Relaxed surfaces of BePdCl6 (P1)

Miller indices refer to the conventional cell with roughly a = 6.8 Å, b = 7.0 Å, c = 10.0 Å, alpha = 90.0°, beta = 61.7°, gamma = 85.7°. A slab's termination, or an adsorbate's site, needn't be the most stable one. Unless it was free, the lattice is the bulk crystal's, which may come from another functional.

A (1-10) slab (6 Be, 36 Cl and 6 Pd atoms), relaxed in r2SCAN with the first 24 atoms held:
48
Lattice="9.9217 0 0 3.2493 9.4492 0 0 0 29.0863" pbc="T T F"
Cl 2.175 5.062 11.408
Cl 6.184 4.687 11.494
Cl 7.447 7.815 11.71
Cl 3.957 1.823 11.795
Cl 11.585 7.876 13.05
Cl 9.26 5.307 13.167
Cl 8.324 2.058 13.338
Cl 5.027 9.401 13.411
Pd 11.607 5.6 13.565
Cl 1.554 3.333 14.12
Be 9.439 3.539 14.123
Cl 3.908 5.683 14.077
Cl 5.67 3.24 14.99
Be 11.05 8.281 14.988
Cl 9.316 9.373 14.955
Pd 7.352 1.793 15.533
Cl 7.001 6.791 15.675
Cl 11.009 6.416 15.761
Cl 9.024 0.095 15.977
Cl 8.783 3.553 16.062
Cl 3.24 0.156 17.318
Cl 4.164 7.037 17.434
Cl 3.228 3.788 17.606
Cl 6.604 1.681 17.679
Cl 7.322 3.267 7.174
Cl 6.837 6.115 8.791
Cl 4.439 3.579 8.864
Cl 3.496 0.344 9.064
Pd 6.804 3.844 9.306
Cl 9.016 3.905 9.841
Cl 6.632 1.586 9.882
Be 4.597 1.835 9.856
Cl 0.836 1.5 10.726
Be 6.242 6.542 10.717
Cl 4.51 7.633 10.669
Pd 2.526 0.062 11.266
Pd 6.507 7.328 17.835
Cl 8.73 7.393 18.34
Cl 6.36 5.069 18.418
Be 4.323 5.269 18.4
Cl 0.965 1.632 19.194
Cl 10.457 4.955 19.228
Be 2.72 0.571 19.255
Pd 2.215 3.517 19.788
Cl 5.94 8.155 20.038
Cl 3.915 1.831 20.252
Cl 3.606 5.307 20.322
Cl 1.424 3.39 21.907

A (100) slab (4 Be, 24 Cl and 4 Pd atoms), relaxed in r2SCAN with the first 14 atoms held:
32
Lattice="6.868 0 0 0.0314 9.9922 0 0 0 23.6961" pbc="T T F"
Be 6.892 8.22 9.282
Cl 5.734 3.014 9.747
Cl 2.126 3.672 9.851
Cl 3.583 0.543 10.11
Cl 6.851 6.443 10.24
Cl 6.867 9.812 10.52
Cl 3.307 6.656 10.726
Cl 4.662 4.915 12.97
Cl 1.07 8.026 13.233
Cl 1.087 4.65 13.474
Cl 4.33 8.707 13.571
Cl 5.814 1.904 13.846
Cl 2.19 1.216 13.989
Be 1.054 6.413 14.445
Cl 4.179 1.703 7.162
Cl 0.592 4.811 7.374
Cl 0.602 1.443 7.658
Cl 3.85 5.513 7.758
Cl 5.351 8.691 8.028
Cl 1.73 8.008 8.167
Be 0.562 3.217 8.61
Pd 5.451 0.883 8.857
Pd 2 5.86 9.034
Pd 5.938 4.086 14.676
Pd 2.488 9.066 14.864
Be 0.488 1.431 15.117
Cl 6.222 6.219 15.568
Cl 2.61 6.882 15.687
Cl 4.072 3.741 15.929
Cl 0.488 9.652 16.081
Cl 0.46 3.017 16.354
Cl 3.798 9.869 16.541

A (110) slab (6 Be, 36 Cl and 6 Pd atoms), relaxed in r2SCAN with the first 26 atoms held:
48
Lattice="9.2132 0 0 -3.4524 9.3769 0 0 0 30.2304" pbc="T T F"
Cl 1.192 7.502 11.438
Pd 4.888 4.657 11.698
Cl -0.182 1.771 11.771
Cl 7.103 5.101 11.984
Cl 5.221 2.45 12.392
Cl -2.344 8.418 13.201
Cl 3.701 9.209 13.573
Cl 4.448 5.349 13.828
Pd -0.091 0.929 13.893
Cl 0.837 5.473 14.168
Cl 1.87 2.255 14.365
Cl 8.012 2.789 14.749
Be 0.62 3.673 15.055
Be -1.915 8.077 15.175
Cl 0.049 8.577 15.496
Cl -1.932 6.177 15.86
Cl -3.269 9.275 16.069
Pd 0.427 6.43 16.329
Cl 4.57 3.543 16.402
Cl 2.642 6.873 16.615
Cl 0.76 4.222 17.023
Cl 5.86 0.814 17.832
Cl 2.692 1.605 18.204
Pd 4.661 2.701 18.524
Cl -0.014 7.122 18.459
Cl 5.589 7.245 18.799
Cl 0.773 9.353 7.167
Cl 2.115 6.645 8.581
Cl -1.052 7.411 8.978
Pd 0.902 8.525 9.272
Cl 5.32 3.704 9.526
Cl 6.323 0.486 9.73
Cl 3.254 1.018 10.105
Be 5.084 1.906 10.415
Be 2.555 6.315 10.55
Cl 4.514 6.807 10.872
Cl 2.522 4.409 11.221
Cl 6.62 4.042 19.001
Cl 3.544 4.564 19.366
Be 5.353 5.459 19.685
Be 6.293 0.476 19.817
Cl 8.269 0.977 20.135
Cl 2.822 7.972 20.526
Cl 4.94 1.675 20.703
Pd 5.193 8.211 20.963
Cl -1.798 8.607 21.224
Cl 5.48 5.995 21.654
Cl 4.791 8.931 23.075

A (010) slab (4 Be, 24 Cl and 4 Pd atoms), relaxed in r2SCAN with the first 10 atoms held:
32
Lattice="6.6703 0 0 1.8695 8.7634 0 0 0 28.4016" pbc="T T F"
Cl 3.982 4.417 12.273
Cl 1.541 0.279 12.543
Pd 3.738 6.729 12.476
Cl 5.695 6.888 13.639
Cl 7.042 3.202 13.984
Cl 2.572 6.489 14.417
Cl 5.051 0.776 14.809
Pd 6.24 2.364 15.942
Cl 4.456 3.879 15.894
Cl 1.4 0.939 16.15
Cl 6.544 2.995 7.17
Cl 4.578 0.562 7.947
Pd 5.743 2.126 9.105
Cl 3.957 3.638 9.064
Cl 0.889 0.688 9.294
Cl 6.793 3.883 10.378
Cl 4.943 6.714 10.367
Be 4.953 4.7 10.5
Be 0.123 0.036 11.084
Cl 5.102 1.107 11.211
Cl 1.719 6.801 11.184
Cl 7.293 4.141 17.2
Cl 5.438 6.964 17.199
Be 5.451 4.96 17.331
Be 0.627 0.265 17.917
Cl 5.603 1.355 18.048
Cl 2.214 7.046 18.018
Cl 4.512 4.681 19.136
Pd 4.247 6.987 19.317
Cl 2.047 0.537 19.363
Cl 6.193 7.143 20.477
Cl 3.071 6.783 21.246
